Relaxed point defects in Y3Ag4Zn4 (Immm)

Each is one defect in a periodic cell, named by the atoms that it adds and removes. Nearby atoms may have rearranged, and its site needn't be the most stable one. Unless it was free, the lattice is the bulk crystal's, which may come from another functional.

One Y vacancy (Ag24Y17Zn24), relaxed in r2SCAN:
65
Lattice="3.5826 9.0326 0 7.1652 -9.0326 0 16.1216 -15.807 -13.723" pbc="T T T"
Y 19.74 -15.851 -13.641
Y 19.707 -11.24 -13.621
Zn 21.395 -22.563 -12.471
Zn 17.969 -18.088 -12.493
Zn 21.591 -18.092 -12.457
Zn 17.952 -13.535 -12.476
Zn 17.774 -8.987 -12.481
Zn 21.563 -13.591 -12.427
Ag 17.876 -15.811 -11.213
Ag 21.616 -11.334 -11.162
Ag 17.826 -11.243 -11.177
Ag 21.582 -15.848 -11.074
Ag 14.281 -11.286 -11.115
Ag 17.859 -6.744 -11.126
Y 19.7 -9.065 -10.005
Y 19.697 -13.593 -9.908
Y 16.115 -13.456 -9.94
Y 12.53 -9.065 -9.854
Y 16.134 -8.981 -9.617
Y 16.117 -4.57 -9.613
Zn 17.772 -15.814 -8.66
Zn 18.059 -11.218 -8.601
Zn 14.171 -2.358 -8.587
Zn 14.328 -11.277 -8.484
Zn 14.192 -6.811 -8.455
Zn 18.175 -6.737 -8.519
Ag 10.657 -9.092 -7.333
Ag 10.71 -4.473 -7.332
Ag 14.562 -13.529 -7.054
Ag 18.162 -8.949 -7.052
Ag 14.141 -9.038 -6.995
Ag 14.124 -4.61 -6.988
Ag 16.2 -6.768 -6.719
Ag 12.4 -11.395 -6.641
Ag 16.267 -11.161 -6.637
Ag 12.267 -6.82 -6.557
Ag 12.51 -2.29 -6.509
Ag 9.182 -6.735 -6.418
Zn 12.604 -13.632 -5.244
Zn 12.193 -9.108 -5.15
Zn 8.983 0.103 -5.238
Zn 9.285 -9.046 -5.094
Zn 12.147 -4.564 -5.117
Zn 9.234 -4.41 -5.116
Y 7.162 -2.235 -4.052
Y 14.209 -6.749 -3.986
Y 10.719 -11.571 -3.874
Y 7.298 -6.798 -3.883
Y 10.771 -2.015 -3.838
Ag 5.507 -4.553 -2.642
Ag 12.291 -4.568 -2.556
Ag 9.058 -4.474 -2.566
Ag 5.293 -0.026 -2.595
Ag 8.814 0.048 -2.643
Ag 9.216 -9.007 -2.546
Zn 9.084 -6.746 -1.267
Zn 5.437 -2.288 -1.279
Zn 8.916 -2.208 -1.277
Zn 8.911 2.261 -1.292
Zn 5.373 6.773 -1.267
Zn 5.347 2.228 -1.24
Y 7.168 -8.985 -0.06
Y 7.171 4.51 -0.089
Y 7.167 -4.58 -0.036
Y 7.158 0.023 -0.029
